Relaxed structures: F-43m BAs(110) on P4/nmm PbClF(001)

6 cells of BAs(110) on 6 of PbClF(001), with [1-1-2] along [110]; the film is strained by +4.7% and −1.3% in the plane and −0.1% along its normal. The learned potential PET-MAD placed the film on the substrate, for up to three pairs of terminations. DFT then relaxed up to 6 Å on each side of the interface, with the rest of the substrate held and the rest of the film rigid, and the same atoms of each slab alone.

The interface (84 As, 84 B, 36 Cl, 36 F and 36 Pb atoms), relaxed in r2SCAN+rVV10:
276
Lattice="4.0876 4.0876 0 -12.2628 12.2628 0 0 0 60.48" pbc="T T F"
Cl -2.038 4.093 7.844
Cl 2.05 4.093 7.844
Cl -6.126 8.18 7.844
Cl -2.038 8.18 7.844
Cl -10.213 12.268 7.844
Cl -6.126 12.268 7.844
Pb -0.006 2.035 8.93
Pb -4.094 6.123 8.93
Pb -0.006 6.123 8.93
Pb -8.181 10.211 8.93
Pb -4.094 10.211 8.93
Pb -8.181 14.298 8.93
F 0.001 0.006 10.426
F -2.042 2.047 10.422
F 2.046 2.047 10.422
F -4.086 4.093 10.426
F 0.001 4.093 10.426
F -6.129 6.135 10.422
F -2.042 6.135 10.422
F -8.174 8.181 10.426
F -4.086 8.181 10.426
F -10.217 10.223 10.422
F -6.129 10.223 10.422
F -8.174 12.268 10.426
Pb -2.044 4.089 11.908
Pb 2.044 4.089 11.908
Pb -6.131 8.177 11.908
Pb -2.044 8.177 11.908
Pb -10.219 12.264 11.908
Pb -6.131 12.264 11.908
Cl 0 2.044 12.975
Cl -4.088 6.131 12.975
Cl 0 6.131 12.975
Cl -8.175 10.219 12.975
Cl -4.088 10.219 12.975
Cl -8.175 14.306 12.975
Cl -2.044 4.088 15.116
Cl 2.044 4.088 15.116
Cl -6.131 8.175 15.116
Cl -2.044 8.175 15.116
Cl -10.219 12.263 15.116
Cl -6.131 12.263 15.116
Pb 0 2.044 16.161
Pb -4.088 6.131 16.161
Pb 0 6.131 16.161
Pb -8.175 10.219 16.161
Pb -4.088 10.219 16.161
Pb -8.175 14.306 16.161
F 0 0 17.643
F -2.044 2.044 17.643
F 2.044 2.044 17.643
F -4.088 4.088 17.643
F 0 4.088 17.643
F -6.131 6.131 17.643
F -2.044 6.131 17.643
F -8.175 8.175 17.643
F -4.088 8.175 17.643
F -10.219 10.219 17.643
F -6.131 10.219 17.643
F -8.175 12.263 17.643
Pb -2.044 4.088 19.124
Pb 2.044 4.088 19.124
Pb -6.131 8.175 19.124
Pb -2.044 8.175 19.124
Pb -10.219 12.263 19.124
Pb -6.131 12.263 19.124
Cl 0 2.044 20.169
Cl -4.088 6.131 20.169
Cl 0 6.131 20.169
Cl -8.175 10.219 20.169
Cl -4.088 10.219 20.169
Cl -8.175 14.306 20.169
Cl -2.044 4.088 22.31
Cl 2.044 4.088 22.31
Cl -6.131 8.175 22.31
Cl -2.044 8.175 22.31
Cl -10.219 12.263 22.31
Cl -6.131 12.263 22.31
Pb 0.006 2.031 23.306
Pb -0.001 6.153 23.325
Pb -8.17 14.271 23.325
Pb -4.09 6.164 23.366
Pb -8.173 10.191 23.379
Pb -4.087 10.222 23.406
F -2.03 2.059 24.765
F -4.045 4.131 24.822
F 0.022 4.085 24.769
F -2.035 6.186 24.814
F -8.176 12.216 24.834
F -6.141 14.227 24.833
F -10.212 14.259 24.783
F -8.176 16.302 24.777
F -6.121 6.178 24.873
F -4.057 8.205 24.883
F -6.14 10.198 24.872
F -4.085 12.254 24.889
Pb -2.006 4.09 26.232
Pb 2.072 4.075 26.215
Pb -2.037 8.179 26.324
Pb -10.218 12.246 26.271
Pb -6.165 8.194 26.396
Pb -6.159 12.267 26.372
Cl 0.014 1.974 27.197
Cl 0.132 6.155 27.233
Cl -8.268 14.201 27.329
Cl -3.949 6.209 27.366
Cl -8.273 10.165 27.464
Cl -4.06 10.267 27.47
As -5.96 8.963 30.428
As -11.408 11.726 30.442
As -6.634 12.386 30.418
As 0.153 2.866 30.485
As -5.309 5.553 30.46
As -0.547 6.25 30.488
B -10.093 10.173 30.946
B -5.324 10.841 30.945
B -3.99 4.03 30.989
B 0.783 4.728 30.997
B -4.657 7.424 30.965
B -10.786 13.591 30.98
B -7.104 8.882 32.25
B -7.781 12.298 32.244
B -0.986 2.769 32.287
As -2.481 4.27 32.282
As 2.301 4.959 32.275
B -1.672 6.165 32.294
As -3.163 7.667 32.281
B -2.349 9.562 32.275
As -8.595 10.4 32.255
As -3.836 11.075 32.268
As -9.273 13.815 32.262
B -8.466 15.713 32.259
As -5.913 9.041 33.949
As -11.355 11.771 33.949
As -6.59 12.448 33.944
As 0.223 2.914 33.959
B -3.719 4.117 33.977
B 1.056 4.801 33.973
As -5.235 5.634 33.958
As -0.463 6.318 33.964
B -4.402 7.522 33.974
B -9.839 10.249 33.962
B -5.076 10.929 33.967
B -10.519 13.659 33.967
B -0.975 2.759 35.645
As -2.499 4.276 35.644
As 2.27 4.958 35.644
B -1.656 6.166 35.645
As -3.18 7.683 35.644
B -7.106 8.891 35.645
B -2.337 9.572 35.645
As -8.63 10.408 35.644
As -3.861 11.089 35.644
B -7.788 12.297 35.645
As -9.311 13.814 35.644
B -8.469 15.703 35.645
As 0.226 2.914 37.332
B -3.7 4.122 37.333
B 1.069 4.803 37.333
As -5.224 5.639 37.332
As -0.455 6.32 37.332
B -4.381 7.528 37.333
As -5.905 9.045 37.332
B -9.831 10.253 37.333
B -5.063 10.935 37.333
As -11.355 11.77 37.332
As -6.586 12.451 37.332
B -10.513 13.66 37.333
B -0.975 2.759 39.022
As -2.499 4.276 39.021
As 2.27 4.958 39.021
B -1.656 6.166 39.022
As -3.18 7.683 39.021
B -7.106 8.891 39.022
B -2.337 9.572 39.022
As -8.63 10.408 39.021
As -3.861 11.089 39.021
B -7.788 12.297 39.022
As -9.311 13.814 39.021
B -8.469 15.703 39.022
As 0.226 2.914 40.709
B -3.7 4.122 40.71
B 1.069 4.803 40.71
As -5.224 5.639 40.709
As -0.455 6.32 40.709
B -4.381 7.528 40.71
As -5.905 9.045 40.709
B -9.831 10.253 40.71
B -5.063 10.935 40.71
As -11.355 11.77 40.709
As -6.586 12.451 40.709
B -10.513 13.66 40.71
B -0.975 2.759 42.399
As -2.499 4.276 42.398
As 2.27 4.958 42.398
B -1.656 6.166 42.399
As -3.18 7.683 42.398
B -7.106 8.891 42.399
B -2.337 9.572 42.399
As -8.63 10.408 42.398
As -3.861 11.089 42.398
B -7.788 12.297 42.399
As -9.311 13.814 42.398
B -8.469 15.703 42.399
As 0.226 2.914 44.086
B -3.7 4.122 44.087
B 1.069 4.803 44.087
As -5.224 5.639 44.086
As -0.455 6.32 44.086
B -4.381 7.528 44.087
As -5.905 9.045 44.086
B -9.831 10.253 44.087
B -5.063 10.935 44.087
As -11.355 11.77 44.086
As -6.586 12.451 44.086
B -10.513 13.66 44.087
B -0.975 2.759 45.776
As -2.499 4.276 45.775
As 2.27 4.958 45.775
B -1.656 6.166 45.776
As -3.18 7.683 45.775
B -7.106 8.891 45.776
B -2.337 9.572 45.776
As -8.63 10.408 45.775
As -3.861 11.089 45.775
B -7.788 12.297 45.776
As -9.311 13.814 45.775
B -8.469 15.703 45.776
As 0.226 2.914 47.463
B -3.7 4.122 47.464
B 1.069 4.803 47.464
As -5.224 5.639 47.463
As -0.455 6.32 47.463
B -4.381 7.528 47.464
As -5.905 9.045 47.463
B -9.831 10.253 47.464
B -5.063 10.935 47.464
As -11.355 11.77 47.463
As -6.586 12.451 47.463
B -10.513 13.66 47.464
B -0.983 2.76 49.139
B -1.664 6.166 49.139
B -7.114 8.891 49.139
B -2.345 9.572 49.139
B -7.795 12.297 49.139
B -8.477 15.704 49.139
As -2.505 4.276 49.151
As 2.264 4.958 49.151
As -3.186 7.683 49.151
As -8.636 10.408 49.151
As -3.868 11.089 49.151
As -9.318 13.814 49.151
As 0.26 2.911 50.84
B -3.703 4.122 50.849
B 1.066 4.804 50.849
As -5.19 5.636 50.84
As -0.421 6.317 50.84
B -4.384 7.529 50.849
As -5.872 9.042 50.84
B -9.835 10.254 50.849
B -5.066 10.935 50.849
As -11.322 11.767 50.84
As -6.553 12.448 50.84
B -10.516 13.66 50.849
B -1.236 2.687 52.142
B -1.918 6.093 52.142
B -7.368 8.818 52.142
B -2.599 9.499 52.142
B -8.049 12.224 52.142
B -8.73 15.631 52.142
As -2.548 4.219 52.647
As 2.221 4.9 52.647
As -3.229 7.625 52.647
As -8.68 10.351 52.647
As -3.911 11.032 52.647
As -9.361 13.757 52.647

The strained slab of F-43m BAs(110) alone (84 As and 84 B atoms), relaxed in r2SCAN+rVV10:
168
Lattice="4.0876 4.0876 0 -12.2628 12.2628 0 0 0 35.84" pbc="T T F"
As 0.167 2.828 6.813
As -5.283 5.552 6.812
As -0.515 6.234 6.813
As -5.963 8.959 6.812
As -11.412 11.685 6.813
As -6.644 12.366 6.813
B -3.969 4.015 7.343
B 0.801 4.697 7.343
B -4.649 7.421 7.342
B -10.097 10.147 7.342
B -5.329 10.827 7.342
B -10.78 13.554 7.343
B -0.972 2.738 8.632
As -2.463 4.247 8.639
As 2.306 4.929 8.64
B -1.654 6.143 8.632
As -3.144 7.654 8.639
B -7.103 8.869 8.631
B -2.335 9.55 8.632
As -8.592 10.38 8.64
As -3.825 11.06 8.639
B -7.784 12.276 8.632
As -9.274 13.786 8.64
B -8.465 15.682 8.632
As 0.228 2.892 10.319
B -3.706 4.098 10.336
B 1.063 4.779 10.336
As -5.223 5.617 10.318
As -0.454 6.298 10.318
B -4.387 7.504 10.336
As -5.904 9.023 10.319
B -9.837 10.229 10.336
B -5.068 10.911 10.336
As -11.353 11.748 10.319
As -6.584 12.429 10.319
B -10.518 13.636 10.336
B -0.97 2.738 12.011
As -2.494 4.255 12.01
As 2.275 4.936 12.01
B -1.651 6.144 12.011
As -3.175 7.661 12.01
B -7.101 8.869 12.011
B -2.333 9.551 12.011
As -8.625 10.386 12.01
As -3.856 11.068 12.01
B -7.783 12.276 12.011
As -9.306 13.793 12.01
B -8.464 15.682 12.011
As 0.231 2.892 13.699
B -3.695 4.101 13.699
B 1.074 4.782 13.699
As -5.219 5.617 13.699
As -0.45 6.299 13.699
B -4.376 7.507 13.699
As -5.9 9.024 13.699
B -9.826 10.232 13.699
B -5.058 10.913 13.699
As -11.35 11.749 13.699
As -6.581 12.43 13.699
B -10.508 13.638 13.699
B -0.97 2.738 15.388
As -2.494 4.255 15.387
As 2.275 4.936 15.387
B -1.651 6.144 15.388
As -3.175 7.661 15.387
B -7.101 8.869 15.388
B -2.333 9.551 15.388
As -8.625 10.386 15.387
As -3.856 11.068 15.387
B -7.783 12.276 15.388
As -9.306 13.793 15.387
B -8.464 15.682 15.388
As 0.231 2.892 17.076
B -3.695 4.101 17.076
B 1.074 4.782 17.076
As -5.219 5.617 17.076
As -0.45 6.299 17.076
B -4.376 7.507 17.076
As -5.9 9.024 17.076
B -9.826 10.232 17.076
B -5.058 10.913 17.076
As -11.35 11.749 17.076
As -6.581 12.43 17.076
B -10.508 13.638 17.076
B -0.97 2.738 18.765
As -2.494 4.255 18.764
As 2.275 4.936 18.764
B -1.651 6.144 18.765
As -3.175 7.661 18.764
B -7.101 8.869 18.765
B -2.333 9.551 18.765
As -8.625 10.386 18.764
As -3.856 11.068 18.764
B -7.783 12.276 18.765
As -9.306 13.793 18.764
B -8.464 15.682 18.765
As 0.231 2.892 20.453
B -3.695 4.101 20.453
B 1.074 4.782 20.453
As -5.219 5.617 20.453
As -0.45 6.299 20.453
B -4.376 7.507 20.453
As -5.9 9.024 20.453
B -9.826 10.232 20.453
B -5.058 10.913 20.453
As -11.35 11.749 20.453
As -6.581 12.43 20.453
B -10.508 13.638 20.453
B -0.97 2.738 22.142
As -2.494 4.255 22.141
As 2.275 4.936 22.141
B -1.651 6.144 22.142
As -3.175 7.661 22.141
B -7.101 8.869 22.142
B -2.333 9.551 22.142
As -8.625 10.386 22.141
As -3.856 11.068 22.141
B -7.783 12.276 22.142
As -9.306 13.793 22.141
B -8.464 15.682 22.142
As 0.231 2.892 23.83
B -3.695 4.101 23.83
B 1.074 4.782 23.83
As -5.219 5.617 23.83
As -0.45 6.299 23.83
B -4.376 7.507 23.83
As -5.9 9.024 23.83
B -9.826 10.232 23.83
B -5.058 10.913 23.83
As -11.35 11.749 23.83
As -6.581 12.43 23.83
B -10.508 13.638 23.83
B -0.978 2.738 25.506
As -2.5 4.255 25.517
As 2.269 4.936 25.517
B -1.659 6.144 25.506
As -3.181 7.661 25.517
B -7.109 8.869 25.506
B -2.34 9.551 25.506
As -8.632 10.386 25.517
As -3.863 11.068 25.517
B -7.79 12.276 25.506
As -9.313 13.793 25.517
B -8.472 15.682 25.506
As 0.265 2.889 27.206
B -3.698 4.101 27.215
B 1.071 4.782 27.215
As -5.185 5.614 27.206
As -0.416 6.296 27.206
B -4.379 7.507 27.215
As -5.867 9.021 27.206
B -9.829 10.232 27.215
B -5.061 10.914 27.215
As -11.317 11.746 27.206
As -6.548 12.427 27.206
B -10.511 13.639 27.215
B -1.232 2.665 28.508
B -1.913 6.072 28.508
B -7.363 8.797 28.508
B -2.594 9.478 28.508
B -8.044 12.203 28.508
B -8.725 15.609 28.508
As -2.543 4.198 29.013
As 2.226 4.879 29.013
As -3.225 7.604 29.013
As -8.675 10.329 29.013
As -3.906 11.01 29.013
As -9.356 13.736 29.013
